Relaxed point defects in AsTa29N50 (Cm)

Each is one defect in a periodic cell, named by the atoms that it adds and removes. Nearby atoms may have rearranged, and its site needn't be the most stable one. Unless it was free, the lattice is the bulk crystal's, which may come from another functional.

One N vacancy (AsN49Ta29), relaxed in r2SCAN:
79
Lattice="10.2635 0 -0.0025 -0.0155 0 -10.3254 -15.3952 9.636 0.0038" pbc="T T T"
Ta 1.964 3.824 -10.312
Ta -3.167 5.793 -10.311
Ta -13.386 9.626 -10.299
N 5.623 1.936 -8.957
N 0.45 3.85 -8.97
N -4.681 5.767 -8.969
N -9.772 7.681 -8.953
N -14.919 9.626 -8.845
N -12.092 9.626 -8.703
Ta -6.617 9.626 -8.6
N -1.973 1.948 -8.536
N 3.111 3.813 -8.489
N -2.021 5.804 -8.487
N -7.104 7.67 -8.535
Ta -1.386 3.881 -8.35
Ta 3.754 1.864 -8.346
Ta -6.517 5.735 -8.349
Ta -11.641 7.753 -8.343
Ta 6.538 1.932 -7.134
Ta 1.369 3.761 -7.11
Ta -3.762 5.857 -7.11
Ta -8.858 7.685 -7.13
N 1.937 1.762 -6.997
N -3.202 3.857 -6.979
N -8.334 5.76 -6.978
N -3.195 7.855 -6.993
As -14.451 9.629 -7.043
N -8.028 9.627 -6.995
N 4.667 1.86 -6.522
N -0.504 3.811 -6.522
N -5.635 5.806 -6.52
N -10.728 7.758 -6.518
N -2.715 1.932 -5.151
Ta 3.127 1.868 -5.182
N 2.395 3.813 -5.207
Ta -2.046 3.871 -5.176
Ta -7.177 5.747 -5.175
N -2.737 5.803 -5.205
Ta -12.269 7.749 -5.179
N -7.846 7.685 -5.15
N -12.859 9.627 -4.979
Ta -7.253 9.627 -4.989
N -5.629 9.626 -3.881
N 4.635 1.946 -3.796
N -0.512 3.857 -3.814
N -5.643 5.761 -3.813
N -10.76 7.671 -3.791
N -3.181 3.867 -3.359
N -8.312 5.749 -3.358
N -8.355 9.626 -3.367
N 1.959 1.93 -3.334
N -3.173 7.687 -3.333
Ta 6.46 1.976 -3.191
Ta 1.338 3.827 -3.2
Ta -3.794 5.791 -3.199
Ta -8.935 7.642 -3.187
Ta -13.994 9.626 -3.208
Ta 3.725 1.933 -1.958
Ta -1.386 3.851 -1.975
Ta -6.518 5.766 -1.974
Ta -11.67 7.684 -1.955
Ta -6.494 9.627 -1.957
N -1.997 1.914 -1.827
N 3.127 3.852 -1.821
N -2.005 5.765 -1.82
N -7.128 7.703 -1.825
N -12.274 9.626 -1.817
N 5.589 1.954 -1.351
N 0.456 3.832 -1.364
N -4.675 5.784 -1.362
N -9.806 7.663 -1.347
N -14.951 9.627 -1.338
N 2.673 1.929 -0.023
Ta -3.151 1.99 -0.009
N -2.454 3.867 -0.005
N -7.586 5.75 -0.003
Ta -8.282 7.626 -0.008
N -2.459 7.687 -0.022
N -7.562 9.627 -0.02
